Relaxed structures from a DFT study of these cases:
- rutile TiO2 with 2 Lu for Ti and 1 O vacancy in 12 formula units; lowest arrangement found, stress-free
- anatase TiO2 with 2 Lu for Ti and 1 O vacancy in 12 formula units; lowest arrangement found, stress-free
- α-PbO2-type TiO2 with 2 Lu for Ti and 1 O vacancy in 12 formula units; lowest arrangement found, stress-free

They can include metastable forms, forms that only their symmetry keeps from distorting, and reference structures, such as a clean host or a free molecule. Many lattices were held, and may come from another functional. Learned potentials proposed many of the starting structures, and made any amorphous part.

A crystal, started in the rutile structure (Lu2Ti10O23), loosely relaxed in PBEsol with the lattice free:
{"group": "Pm", "cell": {"a": 6.822, "b": 6.399, "c": 9.143, "beta": 90.51}, "sites": [["Lu", "1a", 0.5225, 0, 0.1702], ["Lu", "1b", 0.0054, 0.5, 0.8284], ["O", "1a", 0.1726, 0, 0.4968], ["O", "1a", 0.1975, 0, 0.835], ["O", "1a", 0.2028, 0, 0.1622], ["O", "1a", 0.8221, 0, 0.8314], ["O", "1a", 0.834, 0, 0.167], ["O", "1b", 0.2976, 0.5, 0.5012], ["O", "1b", 0.3204, 0.5, 0.8308], ["O", "1b", 0.3243, 0.5, 0.1695], ["O", "1b", 0.6892, 0.5, 0.8263], ["O", "1b", 0.6902, 0.5, 0.5007], ["O", "1b", 0.6981, 0.5, 0.1579], ["O", "2c", 0.0052, 0.2968, 0.0168], ["O", "2c", 0.503, 0.1914, 0.6636], ["O", "2c", 0.507, 0.1973, 0.3607], ["O", "2c", 0.5128, 0.2009, 0.9784], ["O", "2c", 0.9859, 0.2853, 0.6415], ["O", "2c", 0.992, 0.2994, 0.3332], ["Ti", "1a", 0.0019, 0, 0.9998], ["Ti", "1a", 0.0299, 0, 0.6853], ["Ti", "1a", 0.0341, 0, 0.3064], ["Ti", "1a", 0.4413, 0, 0.5047], ["Ti", "1a", 0.5373, 0, 0.8299], ["Ti", "1b", 0.4637, 0.5, 0.3545], ["Ti", "1b", 0.4864, 0.5, 0.0044], ["Ti", "1b", 0.5104, 0.5, 0.6817], ["Ti", "1b", 0.9602, 0.5, 0.4922], ["Ti", "1b", 0.9611, 0.5, 0.166]]}

A crystal, started in the rutile structure (Lu2Ti10O23), relaxed in PBEsol with the lattice free:
{"group": "Pm", "cell": {"a": 6.804, "b": 6.387, "c": 9.15, "beta": 90.12}, "sites": [["Lu", "1a", 0.4993, 0, 0.8359], ["Lu", "1b", 0.0211, 0.5, 0.835], ["O", "1a", 0.1812, 0, 0.8404], ["O", "1a", 0.1915, 0, 0.1703], ["O", "1a", 0.1953, 0, 0.4988], ["O", "1a", 0.7981, 0, 0.1742], ["O", "1a", 0.8112, 0, 0.4939], ["O", "1a", 0.8191, 0, 0.8305], ["O", "1b", 0.3186, 0.5, 0.4955], ["O", "1b", 0.336, 0.5, 0.8339], ["O", "1b", 0.6719, 0.5, 0.1747], ["O", "1b", 0.6989, 0.5, 0.8276], ["O", "1b", 0.705, 0.5, 0.5018], ["O", "2c", 0.0064, 0.3081, 0.3288], ["O", "2c", 0.0134, 0.299, 0.6448], ["O", "2c", 0.489, 0.2016, 0.332], ["O", "2c", 0.4896, 0.2147, 0.0236], ["O", "2c", 0.4991, 0.2044, 0.6478], ["O", "2c", 0.9984, 0.3007, 0.0257], ["Ti", "1a", 0.0075, 0, 0.9912], ["Ti", "1a", 0.4565, 0, 0.4973], ["Ti", "1a", 0.4637, 0, 0.175], ["Ti", "1a", 0.9686, 0, 0.3209], ["Ti", "1a", 0.9774, 0, 0.6537], ["Ti", "1b", 0.0394, 0.5, 0.495], ["Ti", "1b", 0.5029, 0.5, 0.668], ["Ti", "1b", 0.5331, 0.5, 0.9805], ["Ti", "1b", 0.5331, 0.5, 0.3605], ["Ti", "1b", 0.9403, 0.5, 0.1738]]}

A crystal, started in the rutile structure (Lu2Ti10O23), relaxed in r2SCAN+rVV10 with the lattice free:
{"group": "Pm", "cell": {"a": 6.775, "b": 6.387, "c": 9.175, "beta": 90.16}, "sites": [["Lu", "1a", 0.4981, 0, 0.8359], ["Lu", "1b", 0.0209, 0.5, 0.8348], ["O", "1a", 0.1797, 0, 0.8395], ["O", "1a", 0.1922, 0, 0.1702], ["O", "1a", 0.1955, 0, 0.4984], ["O", "1a", 0.7975, 0, 0.1741], ["O", "1a", 0.8094, 0, 0.4935], ["O", "1a", 0.8182, 0, 0.8311], ["O", "1b", 0.318, 0.5, 0.4961], ["O", "1b", 0.3357, 0.5, 0.8325], ["O", "1b", 0.6732, 0.5, 0.1744], ["O", "1b", 0.6986, 0.5, 0.8286], ["O", "1b", 0.7062, 0.5, 0.5003], ["O", "2c", 0.0073, 0.308, 0.3286], ["O", "2c", 0.0122, 0.2988, 0.6451], ["O", "2c", 0.4881, 0.2149, 0.0234], ["O", "2c", 0.4887, 0.2019, 0.332], ["O", "2c", 0.5003, 0.2044, 0.6481], ["O", "2c", 0.9999, 0.3008, 0.0255], ["Ti", "1a", 0.0073, 0, 0.9923], ["Ti", "1a", 0.4588, 0, 0.4976], ["Ti", "1a", 0.4658, 0, 0.175], ["Ti", "1a", 0.9691, 0, 0.3221], ["Ti", "1a", 0.9775, 0, 0.6547], ["Ti", "1b", 0.0369, 0.5, 0.4955], ["Ti", "1b", 0.5036, 0.5, 0.6676], ["Ti", "1b", 0.5317, 0.5, 0.9809], ["Ti", "1b", 0.5323, 0.5, 0.3597], ["Ti", "1b", 0.9427, 0.5, 0.1735]]}

A crystal, started in the rutile structure (Lu2Ti10O23), relaxed in LDA with the lattice free:
{"group": "Pm", "cell": {"a": 6.704, "b": 6.342, "c": 9.082, "beta": 90.2}, "sites": [["Lu", "1a", 0.4972, 0, 0.8352], ["Lu", "1b", 0.0212, 0.5, 0.8354], ["O", "1a", 0.1787, 0, 0.8385], ["O", "1a", 0.1914, 0, 0.1701], ["O", "1a", 0.1938, 0, 0.4965], ["O", "1a", 0.7963, 0, 0.173], ["O", "1a", 0.8075, 0, 0.4939], ["O", "1a", 0.8172, 0, 0.8313], ["O", "1b", 0.3183, 0.5, 0.4949], ["O", "1b", 0.336, 0.5, 0.8335], ["O", "1b", 0.671, 0.5, 0.1743], ["O", "1b", 0.6999, 0.5, 0.8266], ["O", "1b", 0.7083, 0.5, 0.5024], ["O", "2c", 0.0063, 0.3074, 0.3289], ["O", "2c", 0.0133, 0.2984, 0.6453], ["O", "2c", 0.4896, 0.2146, 0.0229], ["O", "2c", 0.4905, 0.2021, 0.3316], ["O", "2c", 0.4987, 0.2045, 0.6472], ["O", "2c", 0.9992, 0.3008, 0.0261], ["Ti", "1a", 0.0072, 0, 0.9946], ["Ti", "1a", 0.4596, 0, 0.4964], ["Ti", "1a", 0.4695, 0, 0.1743], ["Ti", "1a", 0.9695, 0, 0.3238], ["Ti", "1a", 0.9777, 0, 0.6569], ["Ti", "1b", 0.0351, 0.5, 0.4954], ["Ti", "1b", 0.503, 0.5, 0.6675], ["Ti", "1b", 0.5328, 0.5, 0.3605], ["Ti", "1b", 0.5338, 0.5, 0.9805], ["Ti", "1b", 0.9416, 0.5, 0.1742]]}

A crystal, started in the columbite structure (2 Lu, 23 O and 10 Ti atoms), relaxed in PBEsol with the lattice free:
35
Lattice="4.533 -0.0916 -4.9013 4.5484 5.4741 0.1167 4.8131 -5.5882 5.0571" pbc="T T T"
Ti 4.392 0.943 -3.737
Ti 6.829 3.534 -3.701
O 5.565 -0.749 -2.874
O 5.744 2.04 -2.797
O 3.473 0.637 -2.011
O 7.927 3.229 -2.017
O 8.043 -2.175 -1.88
O 8.147 0.531 -1.842
Ti 6.793 1.653 -1.35
Ti 4.614 -1.127 -1.117
Ti 9.264 -1.021 -1.049
Ti 11.621 1.596 -1.015
Lu 4.574 4.204 -0.905
O 5.702 0.411 -0.537
O 5.819 -2.232 -0.289
O 1.04 0.688 -0.31
O 10.478 -2.165 -0.18
O 10.28 0.565 -0.16
O 6.159 2.946 -0.02
O 3.371 2.388 0.197
O 3.584 -0.792 0.433
O 8.062 -3.471 0.511
O 8.188 -0.668 0.613
O 12.717 -0.677 0.811
Lu 4.72 1.044 1.235
Ti 6.906 -1.875 1.373
Ti 2.345 -1.725 1.504
Ti 9.489 0.467 1.622
O 5.92 -3.536 2.153
O 5.749 -0.716 2.23
O 10.434 -0.858 2.326
O 6.192 2.085 2.316
O 7.923 -2.256 2.877
O 8.29 0.526 3.1
Ti 7.035 -3.801 3.723

A crystal, started in the columbite structure (2 Lu, 23 O and 10 Ti atoms), loosely relaxed in r2SCAN+rVV10 with the lattice free:
35
Lattice="4.5324 -0.0758 -4.9089 4.558 5.4831 0.1085 4.7974 -5.5836 5.0689" pbc="T T T"
Ti 4.395 0.955 -3.736
Ti 6.847 3.562 -3.703
O 5.568 -0.727 -2.871
O 5.739 2.067 -2.798
O 3.469 0.64 -2.015
O 7.94 3.239 -2.037
O 8.041 -2.161 -1.888
O 8.135 0.542 -1.847
Ti 6.785 1.658 -1.349
Ti 4.605 -1.111 -1.121
Ti 9.262 -1.009 -1.049
Ti 11.615 1.625 -1.024
Lu 4.585 4.217 -0.932
O 5.697 0.426 -0.526
O 5.81 -2.22 -0.292
O 1.046 0.688 -0.307
O 10.47 -2.154 -0.183
O 10.274 0.582 -0.169
O 6.169 2.969 -0.032
O 3.37 2.385 0.198
O 3.578 -0.782 0.433
O 8.05 -3.457 0.512
O 8.179 -0.647 0.611
O 12.717 -0.655 0.798
Lu 4.713 1.054 1.249
Ti 6.905 -1.861 1.376
Ti 2.346 -1.72 1.504
Ti 9.481 0.502 1.614
O 5.902 -3.521 2.163
O 5.748 -0.708 2.237
O 10.432 -0.823 2.317
O 6.192 2.1 2.309
O 7.921 -2.252 2.876
O 8.281 0.54 3.097
Ti 7.015 -3.788 3.743

A crystal, started in the columbite structure (2 Lu, 23 O and 10 Ti atoms), loosely relaxed in LDA with the lattice free:
35
Lattice="4.4967 -0.0861 -4.8642 4.5202 5.4185 0.1183 4.7643 -5.5131 5.0142" pbc="T T T"
Ti 4.362 0.932 -3.694
Ti 6.772 3.501 -3.674
O 5.508 -0.72 -2.858
O 5.697 2.03 -2.767
O 3.452 0.616 -1.983
O 7.875 3.196 -2.008
O 7.979 -2.145 -1.87
O 8.086 0.526 -1.838
Ti 6.747 1.647 -1.334
Ti 4.563 -1.099 -1.121
Ti 9.188 -0.987 -1.05
Ti 11.527 1.599 -0.997
Lu 4.535 4.161 -0.895
O 5.664 0.409 -0.535
O 5.774 -2.203 -0.296
O 1.032 0.676 -0.302
O 10.393 -2.143 -0.189
O 10.194 0.57 -0.158
O 6.121 2.921 -0.013
O 3.356 2.371 0.188
O 3.556 -0.771 0.43
O 7.989 -3.407 0.507
O 8.117 -0.637 0.601
O 12.601 -0.639 0.804
Lu 4.692 1.049 1.221
Ti 6.847 -1.845 1.344
Ti 2.329 -1.693 1.496
Ti 9.4 0.481 1.611
O 5.86 -3.479 2.132
O 5.703 -0.693 2.211
O 10.35 -0.831 2.31
O 6.143 2.078 2.303
O 7.859 -2.222 2.846
O 8.224 0.52 3.087
Ti 6.962 -3.738 3.697
